Relaxed structures from a DFT study of these cases:
- the reaction Ru(tmm)(CO)3 → Ru(CO)3* + tmm* (Ru(tmm)(CO)3 = tricarbonyl(trimethylenemethane)ruthenium) at a full inhibitor layer of aniline (bound by aniline → C6H6N* + ½ H2; 5.4 per nm²), less one molecule per cell, on bare Cu(111)
- tricarbonyl(trimethylenemethane)ruthenium adsorbed on a full inhibitor layer of aniline (bound by aniline → C6H6N* + ½ H2; 5.4 per nm²), less one molecule per cell, on bare Cu(111)
- the reaction Ru(tmm)(CO)3 → Ru(tmm)(CO)2* + CO* (Ru(tmm)(CO)3 = tricarbonyl(trimethylenemethane)ruthenium) at a full inhibitor layer of aniline (bound by aniline → C6H6N* + ½ H2; 5.4 per nm²), less one molecule per cell, on bare Cu(111)
- the reaction Ru(tmm)(CO)3 → Ru(CO)3* + tmm* (Ru(tmm)(CO)3 = tricarbonyl(trimethylenemethane)ruthenium) at a full inhibitor layer of aniline (bound by aniline → C6H6N* + ½ H2; 5.4 per nm²) on bare Cu(111)
- tricarbonyl(trimethylenemethane)ruthenium adsorbed on a full inhibitor layer of aniline (bound by aniline → C6H6N* + ½ H2; 5.4 per nm²) on bare Cu(111)
- the reaction Ru(tmm)(CO)3 → Ru(tmm)(CO)2* + CO* (Ru(tmm)(CO)3 = tricarbonyl(trimethylenemethane)ruthenium) at a full inhibitor layer of aniline (bound by aniline → C6H6N* + ½ H2; 5.4 per nm²) on bare Cu(111)

They can include metastable forms and reference structures, such as a clean host or a free molecule. Learned potentials proposed many of the starting structures, and made any amorphous part.

A slab (C49Cu108H48N7O3Ru), relaxed in r2SCAN+rVV10 with the first 54 atoms held:
216
Lattice="13.0813 0 0 -6.5407 11.3288 0 0 0 30" pbc="T T F"
Cu 2.907 0 6
Cu 7.267 0 6
Cu 11.628 0 6
Cu 0.727 1.259 6
Cu 5.087 1.259 6
Cu 9.448 1.259 6
Cu -1.454 2.518 6
Cu 2.907 2.518 6
Cu 7.267 2.518 6
Cu 0.727 3.776 6
Cu 5.087 3.776 6
Cu 9.448 3.776 6
Cu -1.454 5.035 6
Cu 2.907 5.035 6
Cu 7.267 5.035 6
Cu -3.634 6.294 6
Cu 0.727 6.294 6
Cu 5.087 6.294 6
Cu -1.454 7.553 6
Cu 2.907 7.553 6
Cu 7.267 7.553 6
Cu -3.634 8.811 6
Cu 0.727 8.811 6
Cu 5.087 8.811 6
Cu -5.814 10.07 6
Cu -1.453 10.07 6
Cu 2.907 10.07 6
Cu 1.454 0 8.056
Cu 5.814 0 8.056
Cu 10.174 0 8.056
Cu -0.727 1.259 8.056
Cu 3.634 1.259 8.056
Cu 7.994 1.259 8.056
Cu 1.454 2.518 8.056
Cu 5.814 2.518 8.056
Cu 10.174 2.518 8.056
Cu -0.727 3.776 8.056
Cu 3.634 3.776 8.056
Cu 7.994 3.776 8.056
Cu -2.907 5.035 8.056
Cu 1.454 5.035 8.056
Cu 5.814 5.035 8.056
Cu -0.727 6.294 8.056
Cu 3.634 6.294 8.056
Cu 7.994 6.294 8.056
Cu -2.907 7.553 8.056
Cu 1.454 7.553 8.056
Cu 5.814 7.553 8.056
Cu -5.087 8.811 8.056
Cu -0.727 8.811 8.056
Cu 3.634 8.811 8.056
Cu -2.907 10.07 8.056
Cu 1.454 10.07 8.056
Cu 5.814 10.07 8.056
Cu 8.71 2.527 10.045
Cu 0.019 0.002 10.086
Cu 8.694 0.001 10.075
Cu 6.551 1.204 10.104
Cu 10.877 1.249 10.079
Cu 2.176 1.283 10.117
Cu -0.012 2.485 10.109
Cu 4.354 2.498 10.085
Cu 10.903 3.743 10.109
Cu 2.182 3.778 10.108
Cu 6.488 3.758 10.097
Cu -0.032 5.05 10.12
Cu 4.312 5.002 10.141
Cu 8.733 5.037 10.117
Cu -2.218 6.269 10.139
Cu 2.175 6.297 10.142
Cu 6.542 6.292 10.081
Cu 4.35 7.534 10.083
Cu -2.178 8.784 10.072
Cu 2.17 8.785 10.094
Cu 6.518 8.753 10.15
Cu -0.014 10.04 10.138
Cu 4.388 10.035 10.084
Cu -4.355 10.055 10.094
Cu -2.214 11.297 10.106
Cu 0.024 7.539 10.164
Cu -4.356 7.559 10.152
Cu 0.716 3.749 12.04
Cu 7.248 10.013 12.045
Cu 2.941 10.137 11.991
Cu 2.836 0.062 12.133
Cu 5.107 1.198 12.05
Cu 9.369 1.286 12.08
Cu 11.674 2.43 12.141
Cu 7.235 2.489 12.059
Cu 9.379 3.741 12.118
Cu 7.228 4.983 12.055
Cu 5.094 6.238 12.053
Cu -1.437 7.5 12.08
Cu 2.985 7.599 12.147
Cu -1.468 10.033 12.136
Cu 5.095 11.309 12.064
Cu 2.982 2.582 12.163
Cu -1.536 4.987 12.213
Cu 2.81 5.109 12.231
Cu 7.236 7.481 12.244
Cu -3.57 8.849 12.157
Cu 0.795 8.786 12.233
Cu 0.753 1.259 12.256
Cu 5.101 3.755 12.251
Cu 0.664 6.26 12.262
Cu 9.394 6.316 12.291
Cu 5.106 8.772 12.276
Cu 0.727 11.276 12.269
N 3.953 8.181 13.849
N -2.549 9.619 13.784
N 1.92 0.736 13.856
C 9.328 2.505 13.912
N 4.062 3.228 13.877
N 1.752 5.829 13.921
N 8.36 7.212 13.869
N 0.787 10.031 13.875
H 6.54 10.139 13.916
H -2.949 10.527 14.019
H 6.316 1.738 14.066
C 11.709 1.87 14.135
C 10.714 2.891 14.117
C -2.046 4.302 14.123
H 5.325 5.818 14.097
H -4.432 8.168 14.071
H 2.518 1.491 14.188
H 9.086 1.499 14.25
H 3.458 3.983 14.2
H 2.142 6.741 14.152
H 3.488 9.028 14.168
H -0.163 9.802 14.162
H 3.221 11.126 14.212
H 8.603 3.185 14.336
H 1.055 3.296 14.312
H 7.763 4.681 14.336
H -1.786 7.061 14.256
H 11.382 0.865 14.369
H -0.401 2.1 14.534
H -1.07 4.554 14.535
H -2.844 4.933 14.512
C 6.956 10.425 14.891
C 1.397 0.082 14.98
C 5.806 1.909 15.018
C 4.62 2.652 15.034
C 4.933 6.243 15.026
C 4.24 7.449 15.019
C -2.188 9.041 15.011
C 1.358 5.255 15.116
C 8.22 6.6 15.118
C -1.82 7.698 15.142
C 1.509 10.179 15.068
C 2.731 10.857 15.145
C 1.002 3.905 15.214
C 8.008 5.23 15.245
H 5.682 9.057 15.907
C 6.425 9.828 16.02
H 7.343 0.949 16.148
H -2.439 10.887 16.077
C 6.391 1.457 16.191
H 5.723 4.654 16.189
C 5.182 5.58 16.216
H 1.553 7.078 16.248
H -4.549 8.416 16.224
H 0.092 9.085 16.242
C -2.234 9.829 16.171
C 1.837 0.417 16.269
C 4.041 2.896 16.292
H 3.157 3.515 16.35
C 1.33 6.021 16.304
C 8.362 7.351 16.293
C 3.829 7.949 16.263
H 3.303 8.882 16.293
C 0.976 9.698 16.275
H 10.773 0.423 16.397
H 2.61 1.166 16.375
C 0.672 3.33 16.432
C -1.594 7.15 16.394
C 3.301 11.195 16.369
H 0.461 2.272 16.489
C 8.056 4.605 16.481
H -1.386 6.09 16.481
H 7.906 3.534 16.55
C 6.848 10.193 17.291
C 5.796 1.694 17.426
C 4.789 6.098 17.442
C -2.006 9.278 17.42
C -5.24 11.156 17.403
C 4.611 2.415 17.462
C 1.033 5.453 17.519
C 8.331 6.741 17.533
C 4.116 7.308 17.455
C -1.688 7.931 17.542
C 1.546 10.022 17.494
C 0.691 4.093 17.604
C 8.209 5.36 17.638
C 2.695 10.808 17.558
H 6.414 9.726 18.167
H 6.273 1.347 18.334
H -2.06 9.913 18.297
H 1.667 0.128 18.378
H 4.133 2.64 18.409
Ru -1.454 3.338 18.35
H 5.022 5.565 18.356
H 1.047 6.065 18.414
H 8.44 7.349 18.423
H 3.793 7.762 18.386
H 1.082 9.654 18.403
H -1.534 7.491 18.518
H 3.133 11.077 18.51
C 9.9 2.794 18.625
H 0.674 3.596 18.592
H 8.197 4.884 18.609
O 8.823 2.429 18.815
C 12.099 1.617 18.97
C -1.867 4.934 19.277
O 12.276 0.707 19.661
O -2.105 5.716 20.092

A slab (C49Cu108H48N7O3Ru), relaxed in r2SCAN+rVV10 with the first 54 atoms held:
216
Lattice="13.0813 0 0 -6.5407 11.3288 0 0 0 30" pbc="T T F"
Cu 2.907 0 6
Cu 7.267 0 6
Cu 11.628 0 6
Cu 0.727 1.259 6
Cu 5.087 1.259 6
Cu 9.448 1.259 6
Cu -1.454 2.518 6
Cu 2.907 2.518 6
Cu 7.267 2.518 6
Cu 0.727 3.776 6
Cu 5.087 3.776 6
Cu 9.448 3.776 6
Cu -1.454 5.035 6
Cu 2.907 5.035 6
Cu 7.267 5.035 6
Cu -3.634 6.294 6
Cu 0.727 6.294 6
Cu 5.087 6.294 6
Cu -1.454 7.553 6
Cu 2.907 7.553 6
Cu 7.267 7.553 6
Cu -3.634 8.811 6
Cu 0.727 8.811 6
Cu 5.087 8.811 6
Cu -5.814 10.07 6
Cu -1.453 10.07 6
Cu 2.907 10.07 6
Cu 1.454 0 8.056
Cu 5.814 0 8.056
Cu 10.174 0 8.056
Cu -0.727 1.259 8.056
Cu 3.634 1.259 8.056
Cu 7.994 1.259 8.056
Cu 1.454 2.518 8.056
Cu 5.814 2.518 8.056
Cu 10.174 2.518 8.056
Cu -0.727 3.776 8.056
Cu 3.634 3.776 8.056
Cu 7.994 3.776 8.056
Cu -2.907 5.035 8.056
Cu 1.454 5.035 8.056
Cu 5.814 5.035 8.056
Cu -0.727 6.294 8.056
Cu 3.634 6.294 8.056
Cu 7.994 6.294 8.056
Cu -2.907 7.553 8.056
Cu 1.454 7.553 8.056
Cu 5.814 7.553 8.056
Cu -5.087 8.811 8.056
Cu -0.727 8.811 8.056
Cu 3.634 8.811 8.056
Cu -2.907 10.07 8.056
Cu 1.454 10.07 8.056
Cu 5.814 10.07 8.056
Cu 8.706 2.515 10.044
Cu 8.678 0.012 10.08
Cu 6.531 1.204 10.093
Cu 10.887 1.248 10.083
Cu 2.176 1.288 10.14
Cu -0.002 2.487 10.11
Cu 4.348 2.502 10.087
Cu 10.913 3.74 10.1
Cu 2.19 3.791 10.103
Cu 6.49 3.753 10.089
Cu 4.325 5.011 10.139
Cu 8.733 5.012 10.109
Cu -0.016 5.062 10.121
Cu -2.218 6.258 10.131
Cu 2.183 6.317 10.14
Cu 6.547 6.286 10.082
Cu 4.358 7.546 10.083
Cu -2.187 8.78 10.074
Cu 2.164 8.799 10.086
Cu -0.035 10.038 10.135
Cu 4.386 10.047 10.07
Cu -4.348 10.051 10.103
Cu -6.512 11.325 10.095
Cu -2.22 11.297 10.116
Cu 0.024 7.541 10.158
Cu 8.721 7.542 10.152
Cu 6.534 8.751 10.166
Cu 7.223 2.455 12.046
Cu 0.747 3.774 12.036
Cu 7.236 4.952 12.043
Cu 2.915 10.172 11.973
Cu 5.082 1.215 12.061
Cu 9.388 1.26 12.1
Cu -1.38 2.442 12.143
Cu 9.397 3.685 12.109
Cu 5.106 6.264 12.057
Cu -1.44 7.482 12.062
Cu 3.018 7.671 12.145
Cu 7.277 10.014 12.069
Cu 5.118 11.308 12.066
Cu 2.85 0.06 12.159
Cu 2.967 2.63 12.176
Cu 5.115 3.754 12.242
Cu -1.488 4.975 12.193
Cu 2.841 5.18 12.212
Cu -3.606 8.773 12.165
Cu 0.787 8.807 12.211
Cu 5.145 8.827 12.244
Cu -1.547 10.021 12.151
Cu 0.744 1.249 12.303
Cu 9.402 6.227 12.252
Cu 0.71 6.297 12.293
Cu 7.252 7.454 12.285
Cu 0.656 11.289 12.267
N 3.989 3.342 13.847
N 3.879 8.624 13.791
N -2.634 9.373 13.831
N 0.471 10.041 13.819
N 2 0.723 13.859
C 9.671 2.42 13.877
N 1.914 6.037 13.942
N 8.304 6.844 13.892
H 7.007 4.434 14.012
H 3.365 9.489 13.97
H -0.433 9.604 13.999
H 9.568 1.366 14.148
H 2.507 1.558 14.146
C 11.023 2.875 14.116
H 3.547 4.228 14.093
C -1.841 4.3 14.122
H -1.518 6.905 14.109
H 2.333 6.948 14.129
H 7.277 9.659 14.097
H -3.067 10.249 14.115
C -1.05 1.871 14.159
H -4.345 7.699 14.236
H 5.135 0.9 14.303
H 0.993 3.617 14.338
H 11.697 0.868 14.421
H 8.897 3.018 14.355
H 5.104 6.291 14.435
H -0.071 2.105 14.539
H -2.706 4.866 14.47
H -0.912 4.642 14.561
H 7.888 1.021 14.654
C 7.477 4.772 14.945
C 1.591 0.086 15.037
C 8.097 6.023 15.009
C -1.697 7.438 15.047
C -2.273 8.712 15.02
C -5.583 10.17 15.041
C 4.364 2.769 15.075
C 4.302 8.196 15.062
C 0.994 10.319 15.103
C 4.932 1.498 15.195
C 1.62 5.477 15.169
C 1.106 4.178 15.265
C 4.902 6.953 15.28
C 8.016 0.26 15.409
H 0.485 8.408 15.93
H 6.936 2.965 15.956
H 3.671 10.021 16.009
C 7.411 3.934 16.051
C 0.898 9.385 16.138
H 3.711 4.485 16.19
H -0.964 5.822 16.25
C -1.379 6.821 16.249
H 6.744 8.542 16.188
C 4.09 9.033 16.167
C 7.184 9.527 16.225
C 1.864 0.675 16.283
H 2.39 1.619 16.314
C 4.132 3.493 16.257
C 8.549 6.442 16.271
H 2.32 7.156 16.34
C -2.512 9.338 16.253
H -2.978 10.312 16.265
C 5.239 0.979 16.448
C 1.87 6.172 16.377
H -4.105 7.429 16.374
H 0.373 2.621 16.529
C 0.779 3.621 16.481
H -0.868 11.322 16.523
C 5.238 6.555 16.567
C 8.468 0.579 16.683
H 5.71 5.596 16.717
H 8.846 1.575 16.884
C 7.921 4.341 17.278
C 8.465 5.618 17.379
C 1.284 9.721 17.427
C 1.508 0.05 17.469
C 4.447 2.974 17.5
C -1.596 7.467 17.46
C 4.403 8.62 17.45
C -2.17 8.732 17.451
C -5.636 10.128 17.452
C 5 1.704 17.608
C 1.592 5.599 17.598
C 0.999 4.327 17.672
C 4.974 7.37 17.662
C 1.827 10.973 17.706
H 7.858 3.692 18.143
H 1.178 8.984 18.216
O 11.333 1.417 18.3
H 8.829 5.985 18.331
H 4.221 9.294 18.279
H 1.732 0.54 18.411
C 11.603 2.531 18.424
H 4.264 3.576 18.384
H -1.334 6.975 18.392
H -2.366 9.256 18.38
H 7.185 9.62 18.372
H 1.833 6.139 18.507
H 5.251 1.282 18.574
H 1.017 3.756 18.628
H 5.239 7.041 18.66
H 2.156 11.223 18.707
Ru -0.956 4.274 18.984
C 10.51 4.398 19.852
O 9.495 4.481 20.391
C -0.164 5.232 20.427
O 0.309 5.615 21.404

A slab (C42Cu108H42N7), relaxed in r2SCAN+rVV10 with the first 54 atoms held:
199
Lattice="13.0813 0 0 -6.5407 11.3288 0 0 0 27.5" pbc="T T F"
Cu 2.907 0 6
Cu 7.267 0 6
Cu 11.628 0 6
Cu 0.727 1.259 6
Cu 5.087 1.259 6
Cu 9.448 1.259 6
Cu -1.454 2.518 6
Cu 2.907 2.518 6
Cu 7.267 2.518 6
Cu 0.727 3.776 6
Cu 5.087 3.776 6
Cu 9.448 3.776 6
Cu -1.454 5.035 6
Cu 2.907 5.035 6
Cu 7.267 5.035 6
Cu -3.634 6.294 6
Cu 0.727 6.294 6
Cu 5.087 6.294 6
Cu -1.454 7.553 6
Cu 2.907 7.553 6
Cu 7.267 7.553 6
Cu -3.634 8.811 6
Cu 0.727 8.811 6
Cu 5.087 8.811 6
Cu -5.814 10.07 6
Cu -1.453 10.07 6
Cu 2.907 10.07 6
Cu 1.454 0 8.055
Cu 5.814 0 8.055
Cu 10.174 0 8.055
Cu -0.727 1.259 8.055
Cu 3.634 1.259 8.055
Cu 7.994 1.259 8.055
Cu 1.454 2.518 8.055
Cu 5.814 2.518 8.055
Cu 10.174 2.518 8.055
Cu -0.727 3.776 8.055
Cu 3.634 3.776 8.055
Cu 7.994 3.776 8.055
Cu -2.907 5.035 8.055
Cu 1.454 5.035 8.055
Cu 5.814 5.035 8.055
Cu -0.727 6.294 8.055
Cu 3.634 6.294 8.055
Cu 7.994 6.294 8.055
Cu -2.907 7.553 8.055
Cu 1.454 7.553 8.055
Cu 5.814 7.553 8.055
Cu -5.087 8.811 8.055
Cu -0.727 8.811 8.055
Cu 3.634 8.811 8.055
Cu -2.907 10.07 8.055
Cu 1.454 10.07 8.055
Cu 5.814 10.07 8.055
Cu 8.686 0 10.068
Cu 6.535 1.21 10.096
Cu 10.893 1.233 10.074
Cu 2.174 1.28 10.137
Cu -0.002 2.476 10.112
Cu 4.346 2.5 10.085
Cu 8.713 2.516 10.065
Cu 6.489 3.747 10.094
Cu 2.175 3.779 10.113
Cu 10.906 3.754 10.073
Cu 4.32 5.003 10.135
Cu 8.731 5.029 10.092
Cu 0.005 5.056 10.095
Cu -2.217 6.28 10.109
Cu 2.187 6.317 10.132
Cu 6.552 6.281 10.087
Cu 4.362 7.539 10.084
Cu 0.029 7.551 10.15
Cu -2.186 8.79 10.08
Cu 2.176 8.801 10.094
Cu -0.033 10.047 10.143
Cu 4.388 10.034 10.079
Cu -4.353 10.056 10.113
Cu -6.523 11.319 10.099
Cu -2.224 11.302 10.127
Cu -4.357 7.553 10.162
Cu 6.536 8.746 10.165
Cu 7.259 4.94 12.034
Cu 2.93 10.161 11.997
Cu 11.623 0.004 12.091
Cu 5.101 1.215 12.06
Cu 9.45 1.269 12.092
Cu 7.285 2.461 12.063
Cu 11.601 2.49 12.121
Cu 0.672 3.74 12.062
Cu 9.462 3.729 12.103
Cu -1.481 4.988 12.089
Cu 5.112 6.239 12.052
Cu -1.43 7.489 12.062
Cu 7.251 10.013 12.07
Cu 2.816 0.085 12.189
Cu 2.96 2.6 12.166
Cu 5.113 3.737 12.243
Cu 2.817 5.13 12.185
Cu 3.011 7.637 12.153
Cu -3.604 8.811 12.183
Cu 0.795 8.813 12.212
Cu 5.143 8.802 12.244
Cu -1.52 10.029 12.161
Cu 0.711 11.32 12.238
Cu 0.667 1.246 12.276
Cu 9.451 6.242 12.252
Cu 0.695 6.294 12.255
Cu 7.281 7.433 12.295
N 3.955 3.312 13.829
N 3.942 8.432 13.807
N -2.595 9.49 13.819
N 0.694 10.127 13.822
N 1.819 0.776 13.858
H 7.41 4.253 13.863
N 1.825 5.883 13.861
N 8.388 6.808 13.893
H -1.536 6.982 14.046
H 0.323 3.637 14.117
H 3.468 4.166 14.099
H 2.331 6.723 14.137
H 3.459 9.295 14.056
H 7.257 9.626 14.064
H -0.209 9.735 14.09
H -3.031 10.359 14.124
H 5.379 1.003 14.169
H 2.259 1.645 14.158
H 5.207 6.046 14.243
H 8.939 0.825 14.336
H -4.335 7.681 14.274
C 7.829 4.595 14.818
C 1.462 0.09 15.03
C 4.357 2.708 15.032
C 1.378 5.286 15.045
C 8.285 5.909 14.965
C -1.672 7.525 14.989
C 4.371 7.885 15.029
C -2.227 8.81 14.993
C -5.622 10.132 15.015
C 1.356 10.4 15.033
C 5.082 1.515 15.089
C 0.617 4.112 15.059
C 4.995 6.64 15.138
C 8.739 0.178 15.191
H 7.446 2.689 15.706
C 7.818 3.693 15.87
H -0.991 5.857 16.128
H 6.817 8.432 16.133
H 0.444 8.743 16.06
H 3.748 9.611 16.131
H -0.408 2.638 16.218
C 4.012 3.317 16.249
C 0.188 3.544 16.249
H 3.441 4.234 16.233
C -1.355 6.873 16.169
C 4.158 8.615 16.206
C -2.444 9.414 16.241
C 7.198 9.443 16.187
C 1.072 9.62 16.168
H 6.032 0.059 16.33
C 1.7 0.677 16.282
C 5.464 0.976 16.309
H 2.136 1.667 16.328
C 1.699 5.868 16.285
C 8.667 6.303 16.257
H 2.283 6.783 16.307
H -2.898 10.396 16.279
C 9.23 0.528 16.444
H 5.863 5.186 16.438
C 5.365 6.142 16.38
H -4.089 7.322 16.423
H 9.85 1.413 16.536
C 8.241 4.09 17.134
C 8.649 5.408 17.316
C -1.539 7.501 17.396
C 4.492 8.099 17.446
C -2.091 8.776 17.42
C -5.648 10.039 17.423
C 1.541 9.99 17.417
C 1.407 0 17.457
C 5.13 1.598 17.506
C 4.398 2.777 17.464
C 0.527 4.121 17.47
C 1.288 5.286 17.473
C 5.097 6.852 17.544
C 2.344 11.118 17.57
H 8.223 3.389 17.959
H 8.966 5.752 18.294
H -1.282 6.983 18.313
H 4.303 8.696 18.332
H 1.28 9.381 18.277
H 7.223 9.495 18.336
H 1.608 0.487 18.406
H 5.444 1.164 18.448
H 4.12 3.291 18.379
H 0.204 3.668 18.397
H 1.561 5.759 18.411
H -2.268 9.283 18.362
H 9.248 0.081 18.549
H 5.384 6.443 18.506
